Relaxed structures from a DFT study of the ligand transfer O* + SF4 → O-SF3* + F*, which hands F to a top Al atom (originally bonded to 3 O) on bare α-Al2O3(0001)

They can include metastable forms and reference structures, such as a clean host or a free molecule. Learned potentials proposed many of the starting structures, and made any amorphous part.

A slab (Al56F4O84S), relaxed in r2SCAN+rVV10 with the first 35 atoms held:
145
Lattice="12.5758 0 0 -6.2879 10.891 0 0 0 25" pbc="T T F"
Al 0.001 0 6
Al 8.085 1.556 6
Al 3.594 3.112 6
Al -0.897 4.668 6
Al 7.187 6.224 6
Al 2.696 7.78 6
Al -1.796 9.335 6
O 11.002 0.59 6.137
O 1.299 1.069 6.137
O 3.871 1.453 6.137
O 6.511 2.146 6.137
O 9.383 2.625 6.137
O -0.621 3.009 6.137
O 2.019 3.702 6.137
O 4.892 4.181 6.137
O 7.464 4.565 6.137
O -2.472 5.258 6.137
O 0.401 5.737 6.137
O 2.972 6.121 6.137
O 5.612 6.814 6.137
O -4.091 7.293 6.137
O -1.519 7.677 6.137
O 1.121 8.369 6.137
O 3.994 8.848 6.137
O 6.565 9.233 6.137
O -3.37 9.925 6.137
O -0.498 10.404 6.137
O 2.074 10.789 6.137
Al 5.391 1.038 7.002
Al 0.899 2.594 7.002
Al 8.984 4.149 7.002
Al 4.492 5.705 7.002
Al 0.001 7.261 7.002
Al -4.491 8.817 7.002
Al 3.594 10.373 7.002
Al 2.7 0.514 7.283
Al 10.772 2.078 7.281
Al 6.293 3.631 7.287
Al 1.801 5.191 7.283
Al -2.697 6.744 7.286
Al 5.39 8.294 7.284
Al 0.899 9.855 7.286
O 4.278 0.065 8.278
O 6.797 0.559 8.279
O 9.599 0.929 8.276
O -0.211 1.612 8.285
O 2.3 2.125 8.285
O 5.11 2.488 8.275
O 7.881 3.172 8.278
O 10.404 3.67 8.291
O 0.599 4.043 8.284
O 3.362 4.713 8.299
O 5.882 5.229 8.274
O 8.705 5.602 8.281
O -1.116 6.295 8.278
O 1.399 6.781 8.279
O 4.196 7.151 8.28
O 6.971 7.848 8.28
O -3.09 8.352 8.28
O -0.287 8.714 8.282
O 2.48 9.393 8.282
O 4.991 9.889 8.277
O -4.783 10.289 8.297
Al 8.094 1.556 9.178
Al 3.624 3.094 9.19
Al -0.906 4.701 9.181
Al 7.185 6.222 9.174
Al 2.691 7.774 9.178
Al -1.794 9.341 9.18
Al 6.264 10.871 9.185
Al 0.889 2.595 9.48
Al 5.408 1.036 9.592
Al 8.978 4.149 9.625
Al 4.488 5.703 9.595
Al -0.003 7.272 9.592
Al -4.482 8.82 9.595
Al 3.585 10.363 9.585
O 7.447 4.787 10.433
O 8.381 0.105 10.48
O 11.178 0.463 10.469
O 1.113 1.065 10.546
O 3.896 1.665 10.467
O 6.702 2.038 10.464
O 9.233 2.517 10.466
O -0.572 3.176 10.544
O 2.097 3.547 10.549
O 4.683 4.076 10.481
O -2.267 5.116 10.489
O 0.208 5.648 10.471
O 2.969 6.324 10.48
O 5.781 6.708 10.471
O 8.306 7.203 10.467
O -1.513 7.884 10.483
O 1.297 8.259 10.48
O 3.812 8.75 10.481
O 6.581 9.464 10.478
O -3.19 9.828 10.483
O -0.675 10.308 10.475
Al 2.74 0.516 11.523
Al 10.752 2.05 11.471
Al 6.333 3.637 11.483
Al 1.784 5.214 11.512
Al -2.71 6.726 11.5
Al 5.395 8.285 11.478
Al 0.905 9.868 11.475
Al 8.098 1.597 11.766
Al 3.633 3.105 11.805
Al -0.931 4.694 11.781
Al 7.211 6.204 11.751
Al 2.697 7.78 11.759
Al -1.789 9.331 11.76
Al 6.285 10.873 11.793
Al 0.944 2.59 12.056
O 6.99 0.461 12.623
O 9.618 1.136 12.623
O -0.385 1.559 12.578
O 2.477 2.002 12.589
O 5.151 2.692 12.638
O 7.736 3.126 12.563
O 0.604 4.223 12.588
O 3.202 4.648 12.619
O 6.07 5.118 12.615
O 8.723 5.771 12.57
O -1.289 6.211 12.643
O 1.57 6.682 12.64
O 4.215 7.362 12.626
O 6.793 7.742 12.61
O -2.91 8.229 12.631
O -0.268 8.935 12.627
O 2.292 9.299 12.626
O 5.162 9.777 12.639
O -4.758 10.457 12.623
O -2.161 10.858 12.639
Al 5.42 1.038 12.831
O -2.036 3.595 12.792
Al 4.503 5.709 12.804
Al 0.001 7.283 12.8
Al -4.485 8.801 12.812
Al 3.585 10.365 12.776
Al 8.878 4.204 13.299
S -0.804 3.105 14.496
F 10.59 2.252 15.024
F 8.772 4.218 14.959
F -1.202 4.461 15.15
F 0.101 2.696 15.773
